Relaxed structures from a DFT study of a C vacancy near the interface of SiO2 on the polar faces of 4H-SiC

They can include metastable forms and reference structures, such as a clean host or a free molecule. Learned potentials proposed many of the starting structures, and made any amorphous part.

A periodic cell (C90H8O63Si120, charge +2), relaxed in HSE06:
281
Lattice="11.0972 0 0 -0.4268 11.089 0 -0.8096 0.6209 25.9901" pbc="T T T"
C 4.058 4.636 0.515
C 3.166 7.627 0.633
C 7.963 1.052 0.737
C 4.932 1.637 0.658
C 0.968 5.305 0.728
C 6.153 6.866 0.712
C 8.272 9.034 0.712
C 10.849 0.116 0.778
C 1.885 2.383 0.772
C 10.012 3.055 0.801
C 7.029 3.893 0.789
C 9.183 6.071 0.81
C 0.18 8.292 0.815
C 5.303 9.819 0.792
C 2.316 10.563 0.771
Si 3.625 2.9 1.236
Si 2.749 5.854 1.171
Si 5.734 5.132 1.296
Si 4.873 8.087 1.333
Si 1.893 8.82 1.345
Si 7.033 10.33 1.271
Si 1.457 0.663 1.385
Si 6.594 2.178 1.353
Si 0.604 3.583 1.387
Si 8.735 4.323 1.392
Si -0.228 6.586 1.44
Si 7.852 7.323 1.351
Si 9.979 9.501 1.38
Si 4.032 11.045 1.364
Si 9.632 1.368 1.501
C 2.746 5.842 3.13
C 6.59 2.151 3.245
C 3.616 2.897 3.17
C 5.723 5.111 3.202
C 7.872 7.318 3.24
C 4.873 8.071 3.224
C 1.901 8.804 3.24
C 7.03 10.312 3.198
C 4.031 11.035 3.249
C 1.464 0.667 3.27
C 9.597 1.387 3.34
C 0.615 3.609 3.271
C 8.731 4.358 3.27
C -0.226 6.571 3.298
C 9.995 9.52 3.267
Si 5.305 3.387 3.837
Si 2.336 4.125 3.815
Si 4.442 6.338 3.817
Si 1.492 7.069 3.846
Si 6.588 8.57 3.828
Si 6.167 0.427 3.855
Si 3.18 1.178 3.85
Si 0.205 1.896 3.916
Si 8.295 2.633 3.885
Si 10.44 4.843 3.89
Si 7.432 5.593 3.852
Si 9.576 7.802 3.885
Si 3.602 9.305 3.858
Si 0.613 10.024 3.875
Si 8.722 10.749 3.894
C 5.306 3.377 5.747
C 2.335 4.122 5.736
C 4.446 6.336 5.73
C 6.583 8.561 5.737
C 6.164 0.413 5.759
C 3.177 1.169 5.765
C 0.193 1.895 5.797
C 8.292 2.629 5.773
C 10.435 4.845 5.776
C 7.434 5.591 5.752
C 1.486 7.065 5.75
C 9.577 7.802 5.776
C 3.6 9.299 5.765
C 0.614 10.024 5.778
C 8.719 10.751 5.782
Si 1.47 0.665 6.385
Si 9.572 1.392 6.376
Si 6.582 2.137 6.36
Si 3.604 2.893 6.369
Si 0.632 3.625 6.372
Si 8.72 4.358 6.367
Si 5.722 5.107 6.354
Si 2.756 5.838 6.375
Si -0.224 6.573 6.364
Si 7.857 7.322 6.356
Si 4.879 8.057 6.352
Si 1.897 8.788 6.371
Si 10.003 9.525 6.391
Si 7.013 10.272 6.378
Si 4.03 11.022 6.367
C 7.851 7.326 8.244
C 1.463 0.668 8.288
C 9.568 1.386 8.259
C 6.579 2.125 8.257
C 3.599 2.885 8.281
C 0.636 3.622 8.261
C 8.722 4.352 8.257
C 5.714 5.104 8.252
C 2.751 5.833 8.285
C -0.222 6.575 8.251
C 4.876 8.049 8.261
C 1.895 8.781 8.274
C 10.002 9.528 8.288
C 7.013 10.275 8.284
C 4.026 11.015 8.304
Si 10.031 3.101 8.844
Si 6.985 3.857 8.833
Si 9.153 6.108 8.823
Si 7.87 0.914 8.905
Si 4.88 1.678 8.881
Si 1.898 2.399 8.915
Si 4.022 4.602 8.92
Si 1.042 5.34 8.905
Si 6.156 6.82 8.885
Si 3.178 7.552 8.905
Si 0.184 8.29 8.896
Si 8.29 9.036 8.898
Si 5.321 9.755 8.864
Si 2.291 10.505 8.857
Si -0.679 11.26 8.9
C 10.041 3.086 10.711
C 6.967 3.837 10.692
C 9.148 6.114 10.679
C 7.869 0.916 10.829
C 1.897 2.4 10.832
C 4.022 4.583 10.845
C 1.04 5.335 10.821
C 6.146 6.823 10.794
C 3.182 7.552 10.823
C 0.186 8.289 10.798
C 8.277 9.039 10.804
C 5.31 9.762 10.813
C 2.298 10.506 10.783
C -0.675 11.266 10.801
C 4.873 1.662 10.863
Si 4.013 11.002 11.022
Si 8.72 4.346 11.092
Si 1.459 0.677 11.398
Si 6.609 2.157 11.449
Si 5.754 5.08 11.393
Si -0.271 6.55 11.395
Si 7.867 7.288 11.389
Si 1.89 8.772 11.413
Si 10 9.534 11.39
Si 7.016 10.282 11.435
Si 9.584 1.421 11.451
Si 3.569 2.879 11.528
Si 0.589 3.619 11.451
Si 2.748 5.823 11.457
Si 4.877 8.04 11.463
C 8.716 4.319 12.819
C 1.488 0.642 13.248
C 5.796 5.07 13.275
C -0.299 6.523 13.3
C 7.879 7.255 13.287
C 1.883 8.806 13.295
C 9.988 9.544 13.262
C 6.962 10.271 13.333
C 9.578 1.438 13.439
C 6.575 2.15 13.39
C 0.552 3.616 13.402
C 2.773 5.838 13.368
C 4.896 8.076 13.418
C 3.571 2.853 13.531
O 3.973 10.935 13.738
Si 10.177 4.778 13.848
Si 7.621 5.42 13.802
Si 8.352 2.869 13.892
Si 4.537 6.283 13.938
Si 1.406 7.051 13.905
Si 9.574 7.798 13.851
Si 0.586 10.027 13.876
Si 8.714 10.768 13.937
Si 6.205 0.433 14.039
Si 0.229 1.869 13.983
Si 5.331 3.412 13.998
Si 6.653 8.504 13.978
Si 2.217 4.183 14.073
Si 3.52 9.138 14.11
Si 3.052 1.123 14.175
C 8.706 4.393 15.141
H 1.261 7.154 15.352
O 9.525 7.939 15.475
O 0.7 10.209 15.511
O 6.023 0.438 15.618
O 0.546 1.689 15.624
O 5.523 3.634 15.612
O 4.79 6.163 15.556
O 6.976 8.558 15.596
O 8.71 10.503 15.555
O 1.957 4.479 15.675
O 3.316 8.942 15.702
Si 1.671 0.55 16.112
Si 8.476 8.993 16.138
H 8.691 4.43 16.226
Si 5.181 4.923 16.544
H 10.479 1.842 17.142
Si 2.38 5.118 17.122
O 2.434 6.735 17.09
Si 6.22 0.746 17.202
Si 3.07 8.219 17.18
O 7.464 1.751 17.33
O 3.864 4.554 17.391
O 4.865 1.474 17.72
O 6.259 5.303 17.666
O 8.743 8.947 17.692
O 1.428 11.51 17.707
O 4.538 8.169 17.823
O 10.036 1.534 17.937
O 6.043 10.391 17.882
O 2.064 9.076 18.091
O 1.5 4.569 18.349
Si 8.63 2.154 18.391
O 8.729 3.778 18.483
O 8.955 6.479 18.702
Si 5.581 9.051 18.682
Si 8.41 7.985 18.948
Si 1.517 10.364 18.914
Si 4.556 2.22 19.147
O 6.798 8.071 19.068
O 3 2.603 19.293
Si 5.892 5.039 19.27
O 5.494 3.483 19.386
Si 8.717 5.066 19.477
O 0.081 10.139 19.602
Si 1.889 3.7 19.685
O 8.191 1.46 19.778
H 4.84 5.927 19.755
O 4.859 9.534 20.02
O 7.245 5.213 20.131
O 2.54 10.695 20.134
O 5.014 1.148 20.248
O 0.542 2.984 20.212
O 9.112 8.616 20.233
O 9.815 4.844 20.625
Si 4.079 10.773 20.68
Si -0.961 9.733 20.787
O 2.444 4.656 20.89
Si 8.682 1.169 21.288
Si -0.504 3.595 21.307
O 9.266 10.99 21.305
O 9.536 2.473 21.742
O 1.062 6.698 21.757
O -0.174 9.035 22.016
O 7.356 0.936 22.204
Si 1.659 5.254 22.188
O 4.519 10.708 22.228
O 0.419 4.223 22.497
Si 0.21 7.654 22.746
Si 5.634 11.543 23.078
O 9.981 6.824 23.216
O 2.535 5.512 23.52
O 5.234 1.585 23.848
O 1.151 7.938 24.037
O 8.843 4.477 24.125
O 4.114 3.707 24.241
O 9.76 2.04 24.338
O 5.079 5.998 24.33
O 3.938 8.192 24.284
O 6.677 8.253 24.302
O 6.169 10.661 24.305
O 2.628 1.59 24.382
O 2.391 10.128 24.354
O 8.714 10.382 24.357
O 0 11.254 24.351
Si 9.599 5.899 24.481
Si 3.681 5.181 24.617
Si 4.08 2.211 24.759
Si 5.319 7.521 24.832
Si 2.443 8.572 24.77
Si 7.317 9.678 24.845
Si 1.5 11.329 24.915
Si 9.633 11.635 24.902
Si 8.8 3.134 25.062
O -0.095 5.681 25.307
O 7.45 2.152 25.355
O 8.56 6.777 25.371
H 0.994 3.011 25.667
H 6.25 4.501 25.684
H -0.649 8.866 25.711
H 4.462 10.45 25.689

A periodic cell (C90H8O63Si120, charge +1, net moment 1 μB), relaxed in HSE06:
281
Lattice="11.0972 0 0 -0.4268 11.089 0 -0.8096 0.6209 25.9901" pbc="T T T"
C 4.054 4.653 0.511
C 3.163 7.647 0.631
C 7.963 1.071 0.742
C 4.934 1.653 0.661
C 0.967 5.324 0.732
C 6.151 6.884 0.711
C 8.272 9.053 0.714
C 10.849 0.137 0.781
C 1.884 2.403 0.776
C 10.012 3.075 0.804
C 7.03 3.914 0.789
C 9.184 6.093 0.813
C 0.181 8.313 0.818
C 5.303 9.839 0.795
C 2.315 10.585 0.774
Si 3.626 2.918 1.242
Si 2.749 5.874 1.176
Si 5.732 5.151 1.298
Si 4.872 8.107 1.338
Si 7.033 10.35 1.28
Si 1.457 0.684 1.394
Si 6.596 2.198 1.361
Si 0.605 3.602 1.395
Si 8.736 4.344 1.397
Si -0.227 6.608 1.446
Si 7.851 7.343 1.356
Si 1.894 8.842 1.352
Si 9.979 9.523 1.387
Si 4.032 11.065 1.373
Si 9.632 1.388 1.509
C 2.75 5.866 3.132
C 6.595 2.174 3.248
C 3.621 2.92 3.172
C 5.726 5.134 3.203
C 7.874 7.341 3.242
C 4.876 8.094 3.225
C 1.906 8.827 3.243
C 7.034 10.335 3.201
C 1.469 0.689 3.274
C 9.603 1.41 3.345
C 0.619 3.631 3.274
C 8.735 4.381 3.272
C -0.221 6.594 3.301
C 9.999 9.543 3.271
C 4.035 11.058 3.254
Si 5.31 3.411 3.845
Si 2.341 4.149 3.823
Si 4.447 6.364 3.826
Si 6.59 8.594 3.838
Si 6.172 0.451 3.865
Si 3.185 1.201 3.861
Si 0.212 1.917 3.927
Si 8.3 2.656 3.892
Si 10.445 4.867 3.896
Si 7.436 5.617 3.857
Si 1.498 7.094 3.856
Si 9.58 7.825 3.893
Si 3.607 9.329 3.87
Si 0.619 10.047 3.886
Si 8.725 10.772 3.905
C 5.315 3.405 5.749
C 2.345 4.15 5.737
C 4.454 6.367 5.736
C 6.589 8.588 5.743
C 6.172 0.44 5.761
C 3.186 1.195 5.767
C 0.205 1.917 5.804
C 8.302 2.655 5.774
C 10.445 4.871 5.777
C 7.442 5.618 5.753
C 1.496 7.096 5.756
C 9.584 7.828 5.779
C 3.609 9.326 5.769
C 0.623 10.05 5.785
C 8.725 10.775 5.789
Si 1.486 0.688 6.406
Si 9.582 1.416 6.384
Si 6.591 2.163 6.37
Si 3.613 2.919 6.379
Si 0.643 3.65 6.38
Si 8.73 4.384 6.371
Si 5.73 5.136 6.362
Si 2.765 5.866 6.384
Si -0.214 6.601 6.372
Si 7.863 7.349 6.364
Si 4.886 8.09 6.374
Si 1.91 8.82 6.394
Si 10.011 9.551 6.401
Si 7.015 10.299 6.397
Si 4.04 11.049 6.388
C 7.86 7.355 8.246
C 1.488 0.688 8.305
C 9.582 1.411 8.26
C 6.592 2.155 8.256
C 3.614 2.914 8.279
C 0.65 3.649 8.262
C 8.736 4.381 8.254
C 5.726 5.138 8.252
C 2.762 5.864 8.288
C -0.209 6.605 8.253
C 4.887 8.089 8.279
C 1.913 8.819 8.294
C 10.014 9.555 8.29
C 7.015 10.302 8.298
C 4.041 11.049 8.296
Si 10.044 3.127 8.845
Si 6.997 3.888 8.83
Si 9.165 6.139 8.824
Si 7.881 0.942 8.91
Si 4.892 1.695 8.909
Si 1.916 2.423 8.92
Si 4.035 4.63 8.921
Si 1.055 5.367 8.91
Si 6.162 6.856 8.898
Si 3.191 7.584 8.924
Si 0.202 8.322 8.906
Si 8.298 9.066 8.903
Si 5.31 9.806 8.923
Si 2.342 10.541 8.919
Si -0.661 11.285 8.905
C 10.057 3.11 10.708
C 6.989 3.883 10.684
C 9.161 6.145 10.674
C 7.887 0.945 10.829
C 4.899 1.709 10.829
C 1.916 2.424 10.831
C 4.037 4.622 10.839
C 1.051 5.357 10.82
C 6.154 6.86 10.805
C 3.194 7.574 10.836
C 0.203 8.316 10.801
C 8.294 9.064 10.802
C 2.358 10.539 10.839
C -0.659 11.288 10.8
C 5.303 9.813 10.86
Si 8.74 4.378 11.088
Si 1.483 0.689 11.393
Si 6.627 2.204 11.429
Si 0.606 3.635 11.448
Si 5.768 5.114 11.398
Si -0.258 6.575 11.393
Si 7.876 7.316 11.391
Si 1.911 8.794 11.442
Si 10.015 9.557 11.392
Si 7.028 10.301 11.434
Si 4.053 11.088 11.376
Si 9.602 1.443 11.452
Si 3.6 2.914 11.509
Si 2.759 5.848 11.463
Si 4.879 8.077 11.501
C 8.739 4.348 12.812
C 1.513 0.64 13.238
O 4.166 11.357 13.163
C 5.813 5.083 13.284
C -0.307 6.522 13.291
C 7.882 7.281 13.286
C 1.849 8.738 13.317
C 9.999 9.561 13.261
C 6.981 10.296 13.33
C 9.605 1.454 13.444
C 6.648 2.211 13.372
C 0.567 3.619 13.394
C 2.772 5.833 13.369
C 3.585 2.892 13.511
C 4.885 8.047 13.461
Si 10.193 4.79 13.839
Si 7.639 5.441 13.797
Si 9.582 7.812 13.839
Si 6.21 0.502 13.917
Si 8.382 2.898 13.876
Si 1.384 7.014 13.916
Si 0.612 10.017 13.866
Si 8.724 10.782 13.933
Si 0.266 1.867 13.982
Si 5.358 3.42 13.981
Si 4.534 6.267 13.953
Si 6.638 8.526 13.98
Si 3.124 1.123 14.079
Si 2.237 4.174 14.054
Si 3.438 8.997 14.274
C 8.729 4.412 15.132
H 1.23 7.037 15.368
O 5.839 0.435 15.486
O 9.54 7.946 15.466
O 0.734 10.197 15.5
O 0.607 1.672 15.625
O 5.543 3.599 15.607
O 4.721 6.09 15.581
O 6.986 8.565 15.598
O 8.721 10.511 15.556
O 1.96 4.407 15.666
O 3.182 8.541 15.806
Si 1.74 0.524 16.083
Si 8.489 8.997 16.123
H 8.715 4.446 16.217
Si 5.142 4.855 16.551
Si 6.11 0.659 17.086
H 10.449 1.774 17.092
Si 2.335 4.94 17.155
O 7.41 1.595 17.265
O 2.298 6.54 17.303
Si 2.961 8.006 17.317
O 3.842 4.422 17.408
O 4.814 1.437 17.678
O 6.207 5.264 17.68
O 8.757 8.93 17.68
O 5.86 10.275 17.743
O 1.49 11.438 17.685
O 9.99 1.487 17.886
O 4.432 7.999 17.969
O 1.97 8.949 18.163
Si 8.562 2.068 18.319
O 1.448 4.297 18.332
O 8.631 3.699 18.411
O 8.931 6.418 18.655
Si 5.528 8.961 18.655
Si 8.41 7.937 18.905
Si 1.513 10.309 18.909
O 6.797 8.03 19.002
Si 4.569 2.14 19.134
Si 5.874 4.97 19.28
O 3.019 2.481 19.387
O 5.502 3.407 19.383
Si 8.692 4.989 19.407
O 0.069 10.166 19.609
O 8.16 1.397 19.732
Si 1.867 3.547 19.72
H 4.823 5.832 19.81
O 4.928 9.479 20.045
O 7.245 5.153 20.116
O 2.569 10.619 20.113
O 5.076 1.055 20.198
O 9.127 8.552 20.197
O 0.542 2.819 20.287
O 9.831 4.738 20.513
Si 4.102 10.707 20.664
Si -0.981 9.7 20.761
O 2.383 4.586 20.877
Si 8.635 1.119 21.25
Si -0.536 3.516 21.291
O 9.209 10.932 21.282
O 9.47 2.426 21.729
O 1.05 6.665 21.751
O -0.182 9.014 21.993
O 7.313 0.9 22.173
Si 1.616 5.206 22.176
O 4.488 10.679 22.23
O 0.353 4.2 22.481
Si 0.215 7.643 22.734
Si 5.604 11.522 23.068
O 9.981 6.825 23.215
O 2.505 5.45 23.507
O 5.212 1.573 23.834
O 1.168 7.94 24.013
O 8.832 4.495 24.131
O 9.756 2.063 24.341
O 4.154 3.719 24.253
O 5.048 6.027 24.313
O 3.938 8.229 24.284
O 6.676 8.265 24.304
O 6.158 10.666 24.305
O 2.622 1.617 24.389
O 2.372 10.149 24.352
O 8.705 10.407 24.358
O -0.006 11.279 24.353
Si 9.597 5.912 24.487
Si 3.668 5.184 24.61
Si 4.084 2.221 24.764
Si 5.31 7.541 24.832
Si 2.439 8.594 24.768
Si 7.313 9.694 24.849
Si 1.493 11.355 24.921
Si 9.627 11.658 24.908
Si 8.795 3.152 25.069
O -0.095 5.699 25.309
O 7.445 2.17 25.357
O 8.564 6.799 25.374
H 0.993 3.031 25.672
H 6.249 4.52 25.685
H -0.649 8.888 25.714
H 4.462 10.472 25.693

A periodic cell (C90H8O63Si120, charge +1, net moment 1 μB), relaxed in HSE06:
281
Lattice="11.0972 0 0 -0.4268 11.089 0 -0.8096 0.6209 25.9901" pbc="T T T"
C 4.056 4.651 0.51
C 3.166 7.645 0.635
C 7.964 1.066 0.745
C 4.935 1.651 0.661
C 0.968 5.319 0.734
C 6.154 6.882 0.711
C 8.274 9.05 0.715
C 10.851 0.134 0.781
C 1.887 2.401 0.775
C 10.013 3.071 0.805
C 7.032 3.911 0.789
C 9.185 6.089 0.817
C 0.183 8.311 0.818
C 5.305 9.837 0.795
C 2.318 10.581 0.773
Si 3.628 2.917 1.242
Si 2.751 5.872 1.176
Si 5.734 5.149 1.297
Si 4.875 8.105 1.338
Si 7.035 10.347 1.28
Si 1.459 0.682 1.392
Si 6.597 2.196 1.36
Si 0.607 3.599 1.396
Si 8.738 4.341 1.399
Si -0.225 6.605 1.446
Si 7.853 7.341 1.356
Si 1.896 8.839 1.352
Si 9.982 9.52 1.387
Si 4.035 11.063 1.372
Si 9.634 1.385 1.51
C 2.754 5.865 3.132
C 6.598 2.174 3.247
C 3.624 2.92 3.171
C 5.73 5.134 3.201
C 7.878 7.341 3.242
C 4.88 8.094 3.225
C 1.909 8.827 3.242
C 7.038 10.334 3.201
C 1.473 0.689 3.273
C 9.607 1.409 3.345
C 0.623 3.63 3.274
C 8.739 4.38 3.272
C -0.217 6.594 3.3
C 10.003 9.543 3.271
C 4.039 11.058 3.252
Si 5.314 3.411 3.844
Si 2.346 4.149 3.822
Si 4.452 6.364 3.825
Si 6.595 8.594 3.838
Si 6.176 0.451 3.864
Si 3.189 1.201 3.859
Si 0.216 1.917 3.926
Si 8.304 2.656 3.892
Si 10.45 4.866 3.895
Si 7.44 5.617 3.856
Si 1.502 7.095 3.855
Si 9.585 7.825 3.892
Si 3.611 9.329 3.868
Si 0.623 10.047 3.885
Si 8.729 10.771 3.904
C 5.321 3.407 5.747
C 2.35 4.152 5.736
C 4.46 6.369 5.734
C 6.595 8.589 5.742
C 6.178 0.442 5.759
C 3.192 1.197 5.765
C 0.211 1.919 5.803
C 8.308 2.657 5.773
C 10.451 4.874 5.776
C 7.449 5.62 5.75
C 1.501 7.099 5.755
C 9.591 7.83 5.777
C 3.614 9.328 5.767
C 0.629 10.052 5.783
C 8.73 10.776 5.788
Si 1.492 0.69 6.404
Si 9.588 1.418 6.382
Si 6.597 2.165 6.368
Si 3.62 2.921 6.377
Si 0.649 3.653 6.378
Si 8.737 4.386 6.369
Si 5.737 5.138 6.358
Si 2.77 5.87 6.381
Si -0.208 6.603 6.371
Si 7.87 7.351 6.362
Si 4.891 8.092 6.371
Si 1.916 8.823 6.392
Si 10.018 9.553 6.399
Si 7.021 10.301 6.395
Si 4.045 11.051 6.384
C 5.736 5.143 8.246
C 7.869 7.359 8.243
C 1.495 0.692 8.303
C 9.59 1.415 8.258
C 6.6 2.159 8.254
C 3.622 2.918 8.278
C 0.657 3.653 8.259
C 8.745 4.385 8.252
C 2.769 5.87 8.285
C -0.2 6.61 8.252
C 4.894 8.094 8.276
C 1.921 8.825 8.293
C 10.022 9.559 8.288
C 7.022 10.306 8.296
C 4.048 11.053 8.29
Si 10.052 3.131 8.843
Si 7.006 3.892 8.827
Si 9.174 6.143 8.822
Si 7.889 0.946 8.907
Si 4.9 1.694 8.905
Si 1.923 2.428 8.916
Si 4.045 4.638 8.911
Si 1.063 5.371 8.908
Si 6.171 6.862 8.893
Si 3.198 7.59 8.922
Si 0.211 8.327 8.905
Si 8.307 9.07 8.9
Si 5.316 9.813 8.919
Si 2.352 10.548 8.917
Si -0.653 11.29 8.903
C 10.066 3.115 10.707
C 7.001 3.89 10.68
C 9.174 6.151 10.673
C 7.895 0.95 10.825
C 4.911 1.72 10.827
C 1.926 2.43 10.827
C 4.05 4.639 10.823
C 1.062 5.362 10.82
C 6.167 6.868 10.798
C 3.202 7.587 10.835
C 0.213 8.323 10.801
C 8.306 9.069 10.798
C 2.363 10.55 10.837
C -0.652 11.294 10.798
C 5.315 9.819 10.855
Si 8.751 4.383 11.086
Si 1.486 0.695 11.391
Si 9.608 1.448 11.448
Si 6.636 2.21 11.422
Si 0.617 3.639 11.447
Si 5.781 5.125 11.389
Si -0.246 6.583 11.394
Si 7.889 7.323 11.387
Si 1.919 8.811 11.44
Si 10.024 9.563 11.39
Si 7.037 10.305 11.426
Si 4.068 11.102 11.419
Si 3.617 2.935 11.478
Si 2.771 5.859 11.456
Si 4.893 8.086 11.491
C 8.754 4.355 12.81
C 1.515 0.654 13.245
C 5.829 5.099 13.274
C -0.288 6.534 13.294
C 7.9 7.287 13.283
C 1.867 8.767 13.318
C 10.012 9.569 13.261
C 7 10.29 13.319
C 9.611 1.459 13.438
C 6.652 2.22 13.361
C 3.617 2.912 13.446
C 0.578 3.623 13.398
C 2.788 5.845 13.363
C 4.905 8.063 13.446
Si 10.207 4.801 13.84
Si 7.652 5.45 13.793
Si 9.596 7.821 13.843
Si 6.243 0.504 13.912
Si 3.185 1.143 13.914
Si 8.395 2.906 13.876
Si 4.548 6.286 13.945
Si 1.409 7.036 13.912
Si 0.619 10.03 13.883
Si 8.739 10.789 13.937
Si 0.265 1.875 13.999
Si 5.37 3.437 13.961
Si 2.251 4.181 14.042
Si 6.655 8.527 13.976
Si 3.482 9.078 14.224
C 8.738 4.419 15.132
H 1.258 7.07 15.362
O 5.9 0.437 15.483
O 3.029 0.937 15.531
O 9.547 7.953 15.47
O 0.68 10.197 15.521
O 0.52 1.653 15.647
O 5.525 3.615 15.589
O 4.745 6.12 15.572
O 6.994 8.566 15.595
O 8.723 10.515 15.559
O 1.985 4.416 15.654
O 3.214 8.67 15.777
Si 8.492 9.001 16.131
Si 1.589 0.505 16.209
H 8.723 4.452 16.217
Si 5.152 4.876 16.54
Si 6.125 0.674 17.089
H 10.404 1.788 17.09
Si 2.35 4.99 17.133
O 2.323 6.597 17.226
O 7.412 1.63 17.265
Si 2.975 8.072 17.269
O 3.852 4.471 17.407
O 4.837 1.428 17.714
O 6.224 5.261 17.671
O 8.755 8.93 17.692
O 5.903 10.291 17.739
O 1.305 11.437 17.799
O 9.978 1.501 17.904
O 4.438 8.037 17.933
O 1.98 8.983 18.148
Si 8.551 2.084 18.336
O 1.454 4.376 18.32
O 8.629 3.713 18.434
Si 5.527 8.987 18.642
O 8.923 6.427 18.662
Si 8.388 7.94 18.917
O 6.777 8.035 18.999
Si 1.465 10.282 18.965
Si 4.556 2.156 19.144
O 3.001 2.518 19.34
Si 5.866 4.983 19.27
O 5.493 3.421 19.391
Si 8.679 5.006 19.425
O 8.14 1.404 19.742
Si 1.862 3.591 19.693
O 0.037 10.075 19.666
H 4.811 5.853 19.778
O 4.907 9.518 20.017
O 7.228 5.174 20.121
O 0.531 2.865 20.25
O 9.067 8.537 20.238
O 2.53 10.605 20.158
O 5.006 1.089 20.251
O 9.809 4.762 20.54
Si 4.073 10.716 20.68
Si 10.066 9.668 20.811
O 2.386 4.607 20.867
Si 8.625 1.126 21.257
Si -0.538 3.531 21.284
O 9.181 10.928 21.3
O 9.482 2.425 21.72
O 1.045 6.674 21.759
O -0.238 9.002 22.054
O 7.304 0.917 22.182
Si 1.62 5.213 22.172
O 4.494 10.658 22.237
O 0.364 4.198 22.474
Si 0.202 7.628 22.758
Si 5.601 11.517 23.072
O 9.975 6.796 23.221
O 2.51 5.453 23.503
O 5.204 1.564 23.837
O 1.161 7.926 24.033
O 8.823 4.482 24.133
O 9.753 2.054 24.338
O 4.151 3.716 24.252
O 5.053 6.022 24.314
O 3.936 8.221 24.286
O 6.676 8.263 24.304
O 2.368 10.14 24.349
O 6.161 10.665 24.309
O 2.619 1.613 24.39
O 8.707 10.4 24.36
O -0.005 11.274 24.353
Si 9.59 5.893 24.495
Si 3.671 5.182 24.608
Si 4.08 2.219 24.766
Si 5.311 7.537 24.832
Si 2.438 8.587 24.773
Si 7.315 9.69 24.851
Si 1.493 11.349 24.921
Si 9.627 11.652 24.907
Si 8.792 3.141 25.071
O -0.099 5.685 25.314
O 7.443 2.163 25.36
O 8.56 6.789 25.377
H 0.995 3.03 25.671
H 6.252 4.517 25.685
H -0.646 8.887 25.713
H 4.466 10.47 25.693
